Relaxed structures from a DFT study of interstitial Cl in amorphous Ga-Zn oxide (Ga:Zn = 1:5)

They can include metastable forms and reference structures, such as a clean host or a free molecule. Learned potentials proposed many of the starting structures, and made any amorphous part.

A periodic cell (ClGa12O78Zn60, charge -1), relaxed in r2SCAN:
151
Lattice="12.4306 0 0 0 12.4306 0 0 0 12.4306" pbc="T T T"
O 6.322 6.38 0.09
O 4.737 3.161 0.194
Zn 4.999 5.102 0.676
Ga 7.634 7.499 0.717
Zn 5.84 1.648 0.763
O 9.132 6.466 0.817
Zn 0.336 1.564 0.895
Zn 3.139 2.36 0.912
O 5.513 10.37 0.886
Ga 3.922 11.279 1.011
Zn 10.058 2.963 1.057
Zn 0.473 7.172 1.084
O 0.909 9.081 1.239
Zn 10.087 12.018 1.343
O 4.2 0.673 1.394
O 9.961 10.005 1.626
O 11.879 0.132 1.836
O 1.607 2.701 1.991
O 3.854 7.889 1.995
O 11.196 4.186 2.215
Zn 10.336 6 2.232
Zn 11.676 9.418 2.212
O 7.306 8.46 2.266
O 8.378 12.062 2.305
Zn 0.697 4.365 2.427
Zn 5.362 9.07 2.366
O 4.606 4.965 2.503
O 1.669 6.027 2.507
Zn 2.352 9.077 2.544
O 11.609 7.404 2.625
O 3.169 10.834 2.616
O 6.225 1.916 2.726
O 8.972 2.669 2.698
Zn 8.355 10.17 2.789
Ga 3.501 6.379 2.934
Ga 7.93 1.191 3.101
Zn 4.744 0.69 3.205
Zn 5.529 3.607 3.478
Ga 12.245 12.409 3.626
O 9.094 6.046 3.769
Zn 2.027 2.347 3.92
Zn 8.602 4.157 3.911
Zn 7.937 7.562 3.868
O 11.989 10.557 3.918
Zn 11.114 2.961 3.959
Zn 0.482 6.951 3.967
O 1.456 0.559 4.224
O 5.329 9.639 4.207
O 1.775 8.324 4.334
O 10.945 1.07 4.371
O 0.596 3.635 4.382
O 3.841 3.021 4.494
Zn 3.843 10.797 4.498
O 3.993 6.533 4.736
O 8.736 9.275 4.655
O 6.885 4.014 4.836
O 7.849 0.656 4.885
Zn 10.475 9.818 4.864
O 4.874 0.134 4.968
O 10.127 4.012 5.306
Zn 5.181 8.157 5.338
Zn 10.229 5.954 5.37
Zn 0.889 9.707 5.384
Zn 3.925 4.717 5.491
O 6.91 7.26 5.514
Zn 9.673 0.63 5.69
O 12.2 6.195 5.655
O 2.484 10.757 5.861
Ga 6.479 0.146 5.974
Zn 4.402 1.907 5.964
Ga 0.652 4.535 5.968
Zn 2.588 7.247 6.015
Zn 1.688 0.096 6.107
Zn 6.575 5.505 6.108
Zn 7.68 3.05 6.44
O 2.289 5.216 6.428
O 11.607 9.453 6.357
Zn 8.301 8.232 6.52
O 2.846 1.464 6.933
O 6.144 1.838 6.866
O 9.8 7.052 6.92
O 9.234 2.075 6.985
O 0.011 12.427 7.034
O 4.334 8.256 7.088
Zn 10.516 3.467 7.187
O 4.95 4.82 7.245
Zn 11.745 7.696 7.167
O 1.525 8.326 7.229
O 9.462 11.768 7.171
O 6.438 11.41 7.339
O 0.112 3.472 7.396
Zn 3.02 9.705 7.4
O 7.854 4.803 7.477
Zn 11.287 11.02 7.49
Zn 0.053 1.517 8.149
Zn 8.087 10.685 8.067
Zn 3.239 4.881 8.191
O 7.525 8.829 8.219
Zn 9.38 5.768 8.368
Zn 9.483 0.878 8.478
Zn 5.612 8.207 8.465
Ga 3.248 1.418 8.68
Zn 6.369 4.984 8.725
Zn 6.318 1.812 8.821
O 10.535 4.339 8.943
Zn 0.059 4.95 8.929
O 3.561 10.683 8.945
O 12.008 6.988 8.998
Zn 1.484 7.694 9.035
Zn 5.34 11.47 8.972
O 1.959 5.803 9.211
Cl 10.248 9.956 9.287
O 4.77 0.845 9.421
O 1.575 1.068 9.433
O 11.045 1.379 9.495
O 3.152 3.2 9.486
O 6.362 6.722 9.528
O 8.006 1.204 9.665
O 6.275 3.489 9.946
Zn 7.992 7.931 9.916
O 9.505 6.691 10.205
O 6.837 11.113 10.27
Ga 1.609 2.642 10.49
O 4.918 8.782 10.53
Ga 3.331 9.742 10.517
Zn 10.89 3.101 10.578
O 0.357 3.881 10.585
O 1.821 8.739 10.604
Ga 11.322 7.234 10.694
Zn 4.534 3.722 10.777
Zn 7.753 2.779 11.012
Zn 11.122 0.215 11.105
Zn 5.11 6.915 11.062
Zn 1.788 12.287 11.088
Ga 7.873 12.389 11.092
Zn 1.873 5.741 11.151
O 0.136 11.463 11.337
O 3.782 5.51 11.483
Zn 9.074 5.508 11.639
Zn 6.228 9.859 11.631
O 9.263 3.678 11.73
O 7.896 8.747 11.745
O 0.187 6.348 11.823
O 11.2 8.676 11.753
Zn 0.48 9.659 11.803
O 3.151 11.097 11.784
O 9.463 11.729 11.793
O 1.907 1.64 11.997
Zn 9.642 9.721 12.102
O 7.36 1.295 12.236
O 11.17 1.912 12.275

A periodic cell (ClGa12O78Zn60, charge -1), relaxed in HSE06:
151
Lattice="12.4306 0 0 0 12.4306 0 0 0 12.4306" pbc="T T T"
O 6.325 6.37 0.096
O 4.729 3.159 0.201
Zn 4.984 5.103 0.68
Ga 7.626 7.494 0.721
Zn 5.844 1.66 0.763
O 9.12 6.462 0.817
Zn 0.335 1.552 0.897
Zn 3.139 2.326 0.913
O 5.508 10.365 0.897
Zn 10.059 2.979 1.047
Ga 3.925 11.273 1.009
Zn 0.474 7.182 1.076
O 0.904 9.086 1.231
Zn 10.079 12.009 1.35
O 4.215 0.66 1.393
O 9.959 10.001 1.626
O 11.872 0.131 1.846
O 1.61 2.694 1.99
O 3.845 7.884 1.998
O 11.197 4.191 2.211
Zn 10.333 6.007 2.227
Zn 11.679 9.423 2.215
O 7.299 8.45 2.265
O 8.377 12.062 2.323
Zn 0.7 4.355 2.422
Zn 5.353 9.066 2.373
O 4.61 4.977 2.509
O 1.669 6.021 2.5
Zn 2.349 9.079 2.535
O 11.611 7.405 2.612
O 3.175 10.832 2.613
O 6.235 1.917 2.724
O 8.973 2.67 2.693
Zn 8.356 10.162 2.79
Ga 3.495 6.38 2.936
Ga 7.939 1.197 3.104
Zn 4.787 0.671 3.196
Zn 5.526 3.606 3.479
Ga 12.241 12.407 3.631
O 9.097 6.048 3.764
Zn 2.02 2.346 3.92
Zn 8.605 4.161 3.906
Zn 0.484 6.951 3.95
Zn 7.939 7.564 3.869
O 11.981 10.558 3.924
Zn 11.118 2.963 3.959
O 1.446 0.561 4.23
O 5.317 9.626 4.214
O 1.767 8.324 4.33
O 10.949 1.072 4.372
O 0.597 3.64 4.38
O 3.843 3.024 4.498
Zn 3.842 10.794 4.498
O 3.979 6.53 4.735
O 8.742 9.273 4.652
O 6.89 4.015 4.829
O 7.844 0.668 4.886
Zn 10.478 9.818 4.881
O 4.891 0.129 4.964
O 10.126 4.011 5.304
Zn 5.18 8.145 5.344
Zn 10.232 5.95 5.362
Zn 0.895 9.7 5.395
Zn 3.909 4.72 5.497
O 6.909 7.251 5.509
O 12.201 6.195 5.642
Zn 9.667 0.647 5.688
O 2.487 10.757 5.864
Ga 6.484 0.157 5.981
Zn 4.403 1.892 5.951
Ga 0.646 4.538 5.961
Zn 2.582 7.248 6.015
Zn 1.694 0.097 6.109
Zn 6.577 5.496 6.106
Zn 7.677 3.053 6.44
O 2.276 5.217 6.429
O 11.609 9.455 6.37
Zn 8.294 8.211 6.521
O 2.856 1.466 6.936
O 6.143 1.842 6.866
O 9.799 7.042 6.913
O 9.233 2.082 6.988
O 0.027 12.424 7.049
O 4.339 8.255 7.094
Zn 10.519 3.467 7.186
O 4.942 4.829 7.244
Zn 11.736 7.692 7.162
O 1.532 8.336 7.228
O 9.477 11.771 7.159
O 0.11 3.477 7.385
Zn 3.031 9.708 7.399
O 6.452 11.434 7.352
O 7.85 4.804 7.48
Zn 11.295 11.024 7.496
Zn 8.098 10.686 8.046
Zn 0.059 1.512 8.158
Zn 3.222 4.872 8.186
O 7.528 8.832 8.215
Zn 9.382 5.767 8.37
Zn 9.481 0.883 8.475
Zn 5.613 8.21 8.476
Ga 3.249 1.432 8.678
Zn 6.363 4.984 8.72
Zn 6.318 1.811 8.825
O 10.543 4.344 8.936
Zn 0.059 4.949 8.929
O 12.001 6.994 8.993
Zn 1.473 7.696 9.029
O 3.58 10.669 8.952
Zn 5.346 11.482 8.987
O 1.953 5.809 9.206
Cl 10.218 9.986 9.296
O 4.764 0.856 9.415
O 1.587 1.076 9.434
O 11.043 1.382 9.493
O 3.152 3.203 9.493
O 6.365 6.721 9.528
O 8.004 1.19 9.664
O 6.278 3.491 9.944
Zn 7.99 7.935 9.92
O 9.505 6.69 10.206
O 6.814 11.126 10.309
Ga 1.614 2.637 10.493
O 4.914 8.773 10.542
Ga 3.336 9.737 10.519
Zn 10.901 3.102 10.578
O 0.373 3.88 10.585
O 1.823 8.748 10.591
Ga 11.32 7.237 10.687
Zn 4.54 3.714 10.785
Zn 7.759 2.769 11.004
Zn 11.121 0.22 11.108
Zn 1.867 5.735 11.139
Zn 5.118 6.906 11.067
Zn 1.796 12.284 11.086
Ga 7.872 12.39 11.1
O 0.141 11.474 11.334
O 3.782 5.504 11.482
Zn 9.064 5.512 11.641
Zn 6.222 9.851 11.644
O 9.264 3.683 11.715
O 11.198 8.687 11.725
O 0.181 6.356 11.814
O 7.891 8.739 11.753
Zn 0.48 9.663 11.789
O 3.154 11.088 11.786
O 9.46 11.735 11.798
O 1.906 1.636 11.994
Zn 9.639 9.719 12.105
O 7.358 1.298 12.231
O 11.175 1.917 12.278
